Relaxed structures from a DFT study of TiF4 adsorbed on amorphous SiO2 with 4.1 OH per nm²

They can include metastable forms and reference structures, such as a clean host or a free molecule. Learned potentials proposed many of the starting structures, and made any amorphous part.

A slab (F4H12O60Si29Ti), relaxed in r2SCAN+rVV10 with the first 34 atoms held:
106
Lattice="12.0481 0 0 -0.1842 12.0409 0 0 0 28" pbc="T T F"
H 6.495 8.504 5
H 1.397 2.37 5.221
H 5.891 4.253 5.189
H 11.44 11.547 5.236
O 0.269 11.591 5.618
O 0.771 2.226 5.933
O 8.161 3.645 6.092
H 10.633 4.226 6.212
Si 6.606 3.958 6.436
Si 6.571 8.685 6.449
Si 0.771 0.764 6.654
O 7.192 10.182 6.744
H 2.94 4.14 6.884
Si 9.444 3.98 7.027
O 5.941 2.668 7.147
O 7.549 7.546 7.092
O 5.076 8.57 7.086
O 2.237 0.405 7.21
O 6.488 5.182 7.481
O 9.145 0.083 7.704
O 11.695 0.874 7.784
O 9.067 5.368 7.81
O 3.884 10.753 7.875
O 9.703 2.679 7.951
Si 7.654 6.183 7.968
Si 7.948 10.878 8
Si 3.326 0.06 8.346
Si 10.2 1.178 8.301
Si 4.285 9.267 8.312
O 8.806 9.659 8.647
O 2.967 8.441 8.835
O 6.863 11.426 9.101
O 5.329 9.28 9.562
O 2.308 11.819 9.685
Si 3.015 4.299 8.33
O 3.024 5.895 8.451
O 4.472 1.163 8.659
Si 5.363 2.514 8.665
O 4.382 3.744 8.989
O 1.804 3.612 9.163
O 7.324 6.415 9.538
Si 2.858 7.019 9.568
O 6.531 2.621 9.799
O 10.345 1.089 9.903
Si 9.201 9.47 10.214
O 1.414 6.778 10.271
O 10.685 9.998 10.495
O 11.731 3.266 10.561
O 4.138 7.027 10.576
Si 1.299 3.314 10.676
O 9.001 7.957 10.716
Si 7.108 11.483 10.704
O 9.045 3.178 10.761
Si 10.451 2.353 10.92
Si 4.96 8.402 10.912
Si 7.613 2.436 10.991
Si 7.655 7.079 10.969
Si 2.013 0.286 11.142
O 7.952 0.86 11.054
O 8.183 10.359 11.101
O 1.961 1.921 11.215
O 0.331 11.802 11.368
O 6.407 7.996 11.489
O 1.678 4.575 11.661
Si 1.179 6.131 11.742
O 5.864 11.302 11.72
O 3.964 9.257 11.847
Si 11.423 10.59 11.807
O 7.933 6.043 12.175
O 11.703 6.155 12.326
O 0.238 9.335 12.35
O 2.77 11.625 12.264
O 10.697 1.834 12.418
O 7.135 2.78 12.504
O 1.95 7.187 12.716
O 10.351 11.235 12.86
Si 3.371 10.28 12.957
Si 1.17 8.478 13.368
Si 5.957 11.264 13.371
Si 10.314 0.692 13.503
H 8.038 10.428 13.533
Si 8.244 6.464 13.731
O 9.7 7.194 13.724
Si 7.382 1.844 13.824
Si 11.198 6.651 13.808
O 6.225 0.731 13.915
O 8.754 0.979 13.861
O 2.286 9.509 13.886
O 7.147 10.275 13.871
O 4.58 10.671 13.936
H 7.056 8.339 14.205
H 11.461 4.471 14.331
O 7.115 7.388 14.38
O 0.129 7.796 14.412
O 8.46 5.114 14.624
H 7.814 4.363 14.655
O 11.258 0.745 14.799
O 11.291 5.311 14.778
O 7.208 2.911 15.031
H 11.117 1.523 15.357
F 10.18 3.163 15.394
H 7.507 2.757 15.934
Ti 9.87 4.73 16.361
F 9.753 6.503 16.505
F 8.422 4.104 17.184
F 11.119 4.439 17.551

A slab (F4H12O60Si29Ti), relaxed in r2SCAN+rVV10 with the first 34 atoms held:
106
Lattice="12.0481 0 0 -0.1842 12.0409 0 0 0 28" pbc="T T F"
H 6.495 8.504 5
H 1.397 2.37 5.221
H 5.891 4.253 5.189
H 11.44 11.547 5.236
O 0.269 11.591 5.618
O 0.771 2.226 5.933
O 8.161 3.645 6.092
H 10.633 4.226 6.212
Si 6.606 3.958 6.436
Si 6.571 8.685 6.449
Si 0.771 0.764 6.654
O 7.192 10.182 6.744
H 2.94 4.14 6.884
Si 9.444 3.98 7.027
O 5.941 2.668 7.147
O 7.549 7.546 7.092
O 5.076 8.57 7.086
O 2.237 0.405 7.21
O 6.488 5.182 7.481
O 9.145 0.083 7.704
O 11.695 0.874 7.784
O 9.067 5.368 7.81
O 3.884 10.753 7.875
O 9.703 2.679 7.951
Si 7.654 6.183 7.968
Si 7.948 10.878 8
Si 3.326 0.06 8.346
Si 10.2 1.178 8.301
Si 4.285 9.267 8.312
O 8.806 9.659 8.647
O 2.967 8.441 8.835
O 6.863 11.426 9.101
O 5.329 9.28 9.562
O 2.308 11.819 9.685
Si 3.012 4.296 8.331
O 3.002 5.891 8.468
O 4.473 1.164 8.661
Si 5.363 2.517 8.667
O 4.386 3.751 8.987
O 1.809 3.579 9.148
O 7.313 6.421 9.532
Si 2.843 7.022 9.581
O 6.53 2.622 9.81
O 10.345 1.09 9.903
Si 9.204 9.467 10.211
O 1.407 6.785 10.298
O 10.693 9.982 10.488
O 11.736 3.27 10.551
O 4.133 7.032 10.579
Si 1.305 3.311 10.668
O 8.997 7.956 10.711
Si 7.112 11.486 10.703
O 9.051 3.178 10.765
Si 10.461 2.356 10.918
Si 4.959 8.403 10.913
Si 7.62 2.439 10.996
Si 7.649 7.082 10.96
Si 2.012 0.282 11.143
O 7.953 0.862 11.062
O 8.188 10.361 11.099
O 1.954 1.914 11.218
O 0.335 11.784 11.372
O 6.407 8 11.493
O 1.706 4.572 11.632
O 5.87 11.308 11.724
Si 1.196 6.117 11.774
Si 11.427 10.571 11.803
O 3.975 9.264 11.856
O 7.93 6.033 12.151
O 2.774 11.629 12.266
O 10.719 1.824 12.41
O 11.728 6.13 12.379
O 0.232 9.32 12.364
O 7.159 2.78 12.521
O 1.974 7.201 12.714
O 10.337 11.215 12.841
Si 3.373 10.285 12.961
Si 1.181 8.469 13.374
Si 5.966 11.252 13.371
Si 10.345 0.673 13.486
H 8.018 10.347 13.454
Si 8.256 6.432 13.706
O 9.694 7.21 13.7
Si 7.412 1.834 13.826
Si 11.193 6.65 13.837
O 6.267 0.713 13.939
O 8.799 0.999 13.877
O 2.287 9.516 13.891
O 7.147 10.244 13.856
O 4.581 10.685 13.942
H 7.011 8.263 14.181
O 7.114 7.324 14.39
O 0.152 7.781 14.43
F 1.581 4.953 14.56
O 8.558 5.102 14.582
O 11.313 0.688 14.76
H 7.929 4.384 14.793
O 11.136 5.398 14.912
H 10.209 5.058 15.001
O 7.274 2.87 15.077
H 11.369 1.486 15.305
H 7.159 2.517 15.962
F 11.44 3.103 15.984
Ti 0.678 4.38 15.981
F 1.935 3.33 16.62
F 0.539 5.561 17.264

A slab (F4H12O60Si29Ti), relaxed in r2SCAN+rVV10 with the first 34 atoms held:
106
Lattice="12.0481 0 0 -0.1842 12.0409 0 0 0 28" pbc="T T F"
H 6.495 8.504 5
H 1.397 2.37 5.221
H 5.891 4.253 5.189
H 11.44 11.547 5.236
O 0.269 11.591 5.618
O 0.771 2.226 5.933
O 8.161 3.645 6.092
H 10.633 4.226 6.212
Si 6.606 3.958 6.436
Si 6.571 8.685 6.449
Si 0.771 0.764 6.654
O 7.192 10.182 6.744
H 2.94 4.14 6.884
Si 9.444 3.98 7.027
O 5.941 2.668 7.147
O 7.549 7.546 7.092
O 5.076 8.57 7.086
O 2.237 0.405 7.21
O 6.488 5.182 7.481
O 9.145 0.083 7.704
O 11.695 0.874 7.784
O 9.067 5.368 7.81
O 3.884 10.753 7.875
O 9.703 2.679 7.951
Si 7.654 6.183 7.968
Si 7.948 10.878 8
Si 3.326 0.06 8.346
Si 10.2 1.178 8.301
Si 4.285 9.267 8.312
O 8.806 9.659 8.647
O 2.967 8.441 8.835
O 6.863 11.426 9.101
O 5.329 9.28 9.562
O 2.308 11.819 9.685
Si 3.013 4.296 8.331
O 3.003 5.891 8.468
O 4.473 1.164 8.661
Si 5.363 2.517 8.667
O 4.386 3.751 8.987
O 1.809 3.579 9.148
O 7.312 6.421 9.532
Si 2.843 7.022 9.58
O 6.53 2.622 9.809
O 10.345 1.09 9.903
Si 9.203 9.467 10.212
O 1.407 6.785 10.296
O 11.735 3.27 10.549
O 10.692 9.982 10.489
O 4.133 7.032 10.579
Si 1.305 3.311 10.667
O 8.997 7.955 10.711
Si 7.111 11.486 10.703
O 9.051 3.179 10.764
Si 10.461 2.357 10.916
Si 4.958 8.403 10.913
Si 7.62 2.44 10.996
Si 7.649 7.082 10.96
Si 2.011 0.283 11.143
O 7.953 0.862 11.063
O 8.187 10.362 11.099
O 1.953 1.915 11.217
O 0.334 11.784 11.371
O 6.407 8 11.493
O 1.705 4.572 11.631
O 5.87 11.309 11.724
Si 1.195 6.117 11.772
Si 11.426 10.572 11.803
O 3.975 9.265 11.856
O 7.929 6.033 12.151
O 2.773 11.629 12.266
O 10.718 1.826 12.409
O 11.726 6.131 12.375
O 0.231 9.321 12.366
O 7.16 2.781 12.52
O 1.973 7.2 12.712
O 10.337 11.217 12.841
Si 3.372 10.285 12.961
Si 1.18 8.469 13.373
Si 5.965 11.254 13.371
Si 10.345 0.675 13.486
H 8.02 10.352 13.462
Si 8.254 6.432 13.705
O 9.693 7.21 13.698
Si 7.412 1.836 13.826
Si 11.191 6.649 13.833
O 6.266 0.715 13.938
O 8.799 1 13.878
O 2.287 9.515 13.89
O 7.145 10.246 13.857
O 4.58 10.686 13.942
H 7.01 8.264 14.178
O 7.113 7.325 14.389
O 0.151 7.778 14.428
F 1.579 4.949 14.562
O 8.556 5.104 14.583
O 11.314 0.693 14.76
H 7.928 4.384 14.795
O 11.134 5.394 14.905
H 10.206 5.056 14.996
O 7.274 2.872 15.077
H 11.37 1.492 15.304
H 7.163 2.519 15.963
F 11.443 3.106 15.995
Ti 0.675 4.388 15.987
F 1.934 3.351 16.642
F 0.528 5.58 17.257

A slab (H12O60Si29), relaxed in r2SCAN+rVV10 with the first 34 atoms held:
101
Lattice="12.0481 0 0 -0.1842 12.0409 0 0 0 28" pbc="T T F"
H 6.495 8.504 5
H 1.397 2.37 5.221
H 5.891 4.253 5.189
H 11.44 11.547 5.236
O 0.269 11.591 5.618
O 0.771 2.226 5.933
O 8.161 3.645 6.092
H 10.633 4.226 6.212
Si 6.606 3.958 6.436
Si 6.571 8.685 6.449
Si 0.771 0.764 6.654
O 7.192 10.182 6.744
H 2.94 4.14 6.884
Si 9.444 3.98 7.027
O 5.941 2.668 7.147
O 7.549 7.546 7.092
O 5.076 8.57 7.086
O 2.237 0.405 7.21
O 6.488 5.182 7.481
O 9.145 0.083 7.704
O 11.695 0.874 7.784
O 9.067 5.368 7.81
O 3.884 10.753 7.875
O 9.703 2.679 7.951
Si 7.654 6.183 7.968
Si 7.948 10.878 8
Si 3.326 0.06 8.346
Si 10.2 1.178 8.301
Si 4.285 9.267 8.312
O 8.806 9.659 8.647
O 2.967 8.441 8.835
O 6.863 11.426 9.101
O 5.329 9.28 9.562
O 2.308 11.819 9.685
Si 3.016 4.297 8.329
O 3.014 5.893 8.455
O 4.472 1.164 8.66
Si 5.363 2.516 8.667
O 4.388 3.75 8.987
O 1.813 3.587 9.153
O 7.315 6.423 9.531
Si 2.849 7.019 9.572
O 6.523 2.616 9.815
O 10.337 1.092 9.903
Si 9.2 9.467 10.214
O 1.408 6.78 10.275
O 11.732 3.271 10.536
O 10.683 9.994 10.502
O 4.138 7.025 10.572
Si 1.301 3.311 10.669
O 8.997 7.956 10.712
Si 7.106 11.483 10.702
O 9.039 3.18 10.759
Si 10.452 2.368 10.904
Si 4.961 8.397 10.91
Si 7.612 2.437 11.003
Si 7.654 7.076 10.964
Si 2.007 0.279 11.142
O 7.946 0.858 11.073
O 8.184 10.361 11.103
O 1.948 1.913 11.219
O 0.327 11.788 11.372
O 6.408 7.996 11.493
O 1.69 4.571 11.641
Si 1.17 6.121 11.747
O 5.859 11.296 11.715
Si 11.427 10.572 11.815
O 3.969 9.252 11.85
O 7.935 6.024 12.147
O 11.709 6.155 12.337
O 2.76 11.614 12.267
O 10.707 1.839 12.399
O 0.232 9.322 12.368
O 7.155 2.773 12.53
O 1.965 7.176 12.708
O 10.354 11.227 12.872
Si 3.358 10.264 12.958
Si 1.162 8.443 13.375
H 7.997 10.305 13.42
Si 5.954 11.23 13.36
Si 10.341 0.696 13.476
Si 8.264 6.392 13.715
O 9.7 7.161 13.728
Si 7.4 1.821 13.832
O 7.135 10.223 13.846
O 6.264 0.689 13.93
O 8.801 1.004 13.89
Si 11.198 6.571 13.855
O 2.279 9.488 13.888
O 4.567 10.672 13.937
H 7.008 8.221 14.173
O 7.112 7.285 14.393
O 0.143 7.747 14.421
O 8.525 5.046 14.567
O 11.329 0.777 14.75
H 7.854 4.386 14.809
O 11.256 5.293 14.839
H 10.369 4.928 14.995
H 11.512 1.637 15.135
O 7.228 2.825 15.104
H 7.036 2.442 15.962
